Relaxed crystal structures

CdAlAsS (Pmn21), relaxed in r2SCAN:
{"group": "Pmn2_1", "cell": {"a": 4.047, "b": 8.102, "c": 5.816}, "sites": [["Al", "2a", 0, 0.1236, 0], ["As", "2a", 0, 0.888, 0.7362], ["Cd", "2a", 0, 0.6442, 1.0253], ["S", "2a", 0, 0.3678, 0.8009]]}

Zn2GaAlAs2S2 (Pm), relaxed in r2SCAN:
{"group": "Pm", "cell": {"a": 7.81, "b": 3.929, "c": 5.525, "beta": 89.89}, "sites": [["Al", "1a", 0.135, 0, 0], ["Ga", "1b", 0.8801, 0.5, 0.5042], ["As", "1a", 0.8741, 0, 0.7587], ["As", "1b", 0.1366, 0.5, 0.2551], ["Zn", "1a", 0.6305, 0, 0.0292], ["Zn", "1b", 0.3797, 0.5, 0.5254], ["S", "1a", 0.3844, 0, 0.7743], ["S", "1b", 0.6251, 0.5, 0.2741]]}

Zn2InAlAs2S2 (P21), relaxed in r2SCAN:
{"group": "P2_1", "cell": {"a": 7.98, "b": 5.611, "c": 8.042, "beta": 89.95}, "sites": [["Al", "2a", 0.1341, 0, 0.8802], ["In", "2a", 0.125, 0.0041, 0.3693], ["As", "2a", 0.1314, 0.2778, 0.1113], ["As", "2a", 0.1459, 0.2526, 0.6375], ["Zn", "2a", 0.3799, 0.5264, 0.1242], ["Zn", "2a", 0.3804, 0.5245, 0.6263], ["S", "2a", 0.3795, 0.7727, 0.8773], ["S", "2a", 0.3915, 0.7541, 0.3741]]}

CdAlAsS (Pca21), relaxed in r2SCAN:
{"group": "Pca2_1", "cell": {"a": 7.055, "b": 8.106, "c": 6.673}, "sites": [["Al", "4a", 0.0777, 0.8772, 0], ["As", "4a", 0.1007, 0.8891, 0.366], ["Cd", "4a", 0.083, 0.3557, 1.0232], ["S", "4a", 0.0662, 0.3663, 0.4109]]}

Cd2GaAlAs2S2 (P21), relaxed in r2SCAN:
{"group": "P2_1", "cell": {"a": 8.132, "b": 6.668, "c": 7.049, "beta": 90.07}, "sites": [["Al", "2a", 0.8769, 0, 0.0771], ["Ga", "2a", 0.1165, 0.0022, 0.5805], ["As", "2a", 0.8883, 0.3667, 0.0983], ["As", "2a", 0.1145, 0.3685, 0.5996], ["Cd", "2a", 0.3569, 0.0233, 0.0854], ["Cd", "2a", 0.6395, 0.0244, 0.5833], ["S", "2a", 0.3664, 0.4108, 0.0653], ["S", "2a", 0.6351, 0.4104, 0.5657]]}

CdZnInAlAs2S2 (P21), relaxed in r2SCAN:
{"group": "P2_1", "cell": {"a": 8.116, "b": 6.69, "c": 7.025, "beta": 90.86}, "sites": [["Al", "2a", 0.867, 0, 0.0708], ["In", "2a", 0.1203, 0.0025, 0.5827], ["As", "2a", 0.8859, 0.3632, 0.071], ["As", "2a", 0.1478, 0.3913, 0.5987], ["Cd", "2a", 0.3703, 0.0228, 0.0938], ["Zn", "2a", 0.6234, 0.0224, 0.5817], ["S", "2a", 0.3701, 0.4113, 0.0944], ["S", "2a", 0.6118, 0.3778, 0.5663]]}

HgZn3Ga2Al2As4S4 (P1), relaxed in r2SCAN:
{"group": "P1", "cell": {"a": 7.86, "b": 6.505, "c": 6.851, "alpha": 90.06, "beta": 90.32, "gamma": 89.97}, "sites": [["Al", "1a", 0.868, 0, 0.08], ["Al", "1a", 0.1356, 0.4948, 0.9318], ["Ga", "1a", 0.1274, 0.0037, 0.5787], ["Ga", "1a", 0.8823, 0.5024, 0.4275], ["As", "1a", 0.8772, 0.3743, 0.0925], ["As", "1a", 0.111, 0.8666, 0.906], ["As", "1a", 0.1385, 0.3767, 0.5927], ["As", "1a", 0.8731, 0.8772, 0.4145], ["Hg", "1a", 0.355, 0.0247, 0.0924], ["Zn", "1a", 0.6394, 0.5237, 0.9141], ["Zn", "1a", 0.6364, 0.0237, 0.594], ["Zn", "1a", 0.383, 0.5239, 0.4276], ["S", "1a", 0.3887, 0.4242, 0.0907], ["S", "1a", 0.6337, 0.8892, 0.9144], ["S", "1a", 0.6303, 0.3914, 0.5886], ["S", "1a", 0.3863, 0.8885, 0.4485]]}

CdZn3In2Al2As4S4 (P1), relaxed in r2SCAN:
{"group": "P1", "cell": {"a": 8.041, "b": 6.622, "c": 6.954, "alpha": 90.13, "beta": 90.61, "gamma": 90.12}, "sites": [["Al", "1a", 0.865, 0, 0.071], ["Al", "1a", 0.1335, 0.501, 0.9292], ["In", "1a", 0.1221, 0.0021, 0.5836], ["In", "1a", 0.8742, 0.5025, 0.4182], ["As", "1a", 0.8726, 0.3691, 0.0635], ["As", "1a", 0.1172, 0.8667, 0.9334], ["As", "1a", 0.1471, 0.3937, 0.5947], ["As", "1a", 0.8516, 0.8947, 0.4039], ["Cd", "1a", 0.3782, 0.0254, 0.0926], ["Zn", "1a", 0.6288, 0.5199, 0.9091], ["Zn", "1a", 0.6244, 0.0234, 0.5922], ["Zn", "1a", 0.3821, 0.5233, 0.4187], ["S", "1a", 0.383, 0.4173, 0.0867], ["S", "1a", 0.6322, 0.8844, 0.9077], ["S", "1a", 0.6109, 0.3837, 0.5917], ["S", "1a", 0.3919, 0.8807, 0.4345]]}

CdZn3In2Al2As4S4 (P1), relaxed in LDA:
{"group": "P1", "cell": {"a": 7.925, "b": 6.516, "c": 6.843, "alpha": 90.09, "beta": 90.55, "gamma": 90.08}, "sites": [["Al", "1a", 0.865, 0, 0.071], ["Al", "1a", 0.1359, 0.4998, 0.9307], ["In", "1a", 0.124, 0.0018, 0.5821], ["In", "1a", 0.8751, 0.5018, 0.4203], ["As", "1a", 0.8713, 0.3714, 0.0631], ["As", "1a", 0.1207, 0.8686, 0.9345], ["As", "1a", 0.151, 0.3947, 0.5931], ["As", "1a", 0.8503, 0.8953, 0.4066], ["Cd", "1a", 0.3805, 0.028, 0.0937], ["Zn", "1a", 0.6278, 0.5225, 0.9088], ["Zn", "1a", 0.6232, 0.0256, 0.5948], ["Zn", "1a", 0.3864, 0.5249, 0.417], ["S", "1a", 0.3878, 0.4162, 0.0889], ["S", "1a", 0.6297, 0.8841, 0.9072], ["S", "1a", 0.6108, 0.3838, 0.594], ["S", "1a", 0.3949, 0.8811, 0.4326]]}

CdZnGaAlSbAsS2 (P21), relaxed in r2SCAN:
{"group": "P2_1", "cell": {"a": 8.075, "b": 6.713, "c": 7.072, "beta": 90.53}, "sites": [["Al", "2a", 0.8708, 0, 0.0544], ["Ga", "2a", 0.1343, 0.9753, 0.5852], ["As", "2a", 0.88, 0.3625, 0.0876], ["Sb", "2a", 0.1347, 0.3645, 0.5952], ["Cd", "2a", 0.3649, 0.0236, 0.0989], ["Zn", "2a", 0.6197, 0.0214, 0.5862], ["S", "2a", 0.3739, 0.4117, 0.0935], ["S", "2a", 0.6172, 0.3764, 0.5619]]}

CdZn3In2Al2As4S4 (Cmm2), relaxed in r2SCAN:
{"group": "Cmm2", "cell": {"a": 8.18, "b": 8.225, "c": 11.031}, "sites": [["Cd", "2a", 0, 0, 0], ["Zn", "2b", 0, 0.5, 0.4789], ["Zn", "4c", 0.25, 0.25, 0.2429], ["In", "4c", 0.25, 0.25, 0.7341], ["Al", "2a", 0, 0, 0.4689], ["Al", "2b", 0, 0.5, 0.0081], ["As", "4d", 0.246, 0, 0.588], ["As", "4e", 0, 0.265, 0.8796], ["S", "4d", 0.2716, 0, 0.134], ["S", "4e", 0, 0.2377, 0.3529]]}

CdZn3In2Al2As4S4 (P1), relaxed in r2SCAN:
{"group": "P1", "cell": {"a": 8.054, "b": 5.678, "c": 8.117, "alpha": 89.97, "beta": 89.78, "gamma": 90.04}, "sites": [["Al", "1a", 0.134, 0, 0.88], ["Al", "1a", 0.8704, 0.497, 0.1253], ["In", "1a", 0.1255, 0.0039, 0.3802], ["In", "1a", 0.8779, 0.5046, 0.6358], ["As", "1a", 0.1241, 0.2607, 0.1166], ["As", "1a", 0.8727, 0.7721, 0.893], ["As", "1a", 0.1475, 0.2583, 0.6428], ["As", "1a", 0.8591, 0.7476, 0.3684], ["Cd", "1a", 0.3823, 0.5277, 0.1301], ["Zn", "1a", 0.6291, 0.0255, 0.878], ["Zn", "1a", 0.3841, 0.5252, 0.6332], ["Zn", "1a", 0.6295, 0.0232, 0.3854], ["S", "1a", 0.3826, 0.7888, 0.8694], ["S", "1a", 0.6372, 0.2569, 0.1298], ["S", "1a", 0.396, 0.7705, 0.3948], ["S", "1a", 0.6139, 0.2579, 0.6327]]}
